Relaxed crystal structures

Ru2GeSi (P21), relaxed in r2SCAN:
{"group": "P2_1", "cell": {"a": 4.79, "b": 4.781, "c": 4.774, "beta": 90.99}, "sites": [["Ru", "2a", 0.1268, 0.12, 0.8739], ["Ru", "2a", 0.3823, 0.8745, 0.3697], ["Si", "2a", 0.4179, 0.4128, 0.162], ["Ge", "2a", 0.0891, 0.5874, 0.6644]]}

RuRh2Si4 (I41/a), relaxed in r2SCAN:
{"group": "I4_1/a", "origin": 1, "cell": {"a": 5.452, "c": 13.44}, "sites": [["Ru", "4a", 0, 0, 0], ["Rh", "8e", 0, 0, 0.3187], ["Si", "16f", 0.1923, 0.3442, 0.0785]]}

Co2Si3Te3 (R-3), relaxed in r2SCAN:
{"group": "R-3", "cell": {"a": 12.058, "c": 14.845}, "sites": [["Co", "6c", 0, 0, 0.2401], ["Co", "18f", 0.1711, 0.335, 0.0899], ["Si", "18f", 0.834, -0.005, 0.1618], ["Si", "18f", 0.948, 0.219, 0.5515], ["Te", "18f", 0.9324, 0.2117, 0.0664], ["Te", "18f", 0.84, 0.0211, 0.6655]]}

FeRu3Si4 (R3), relaxed in r2SCAN:
{"group": "R3", "cell": {"a": 6.555, "c": 8.076}, "sites": [["Fe", "3a", 0, 0, 0.119], ["Ru", "9b", 0.0848, 0.6752, 0.2943], ["Si", "3a", 0, 0, 0.4059], ["Si", "9b", 0.8966, 0.282, 0.1968]]}

Ru16Ge7Si9 (R3), relaxed in r2SCAN:
{"group": "R3", "cell": {"a": 13.511, "c": 8.249}, "sites": [["Ru", "3a", 0, 0, 0.119], ["Ru", "9b", 0.5029, 0.0006, 0.1347], ["Ru", "9b", 0.9537, 0.1623, 0.298], ["Ru", "9b", 0.4592, 0.1663, 0.2949], ["Ru", "9b", 0.9571, 0.6627, 0.3068], ["Ru", "9b", 0.4575, 0.6663, 0.3032], ["Ge", "3a", 0, 0, 0.4177], ["Si", "9b", 0.5026, -0.0016, 0.4236], ["Ge", "9b", 0.054, 0.3586, 0.2029], ["Si", "9b", 0.5548, 0.3587, 0.2026], ["Ge", "9b", 0.0536, 0.8579, 0.2031], ["Si", "9b", 0.5546, 0.8602, 0.209]]}
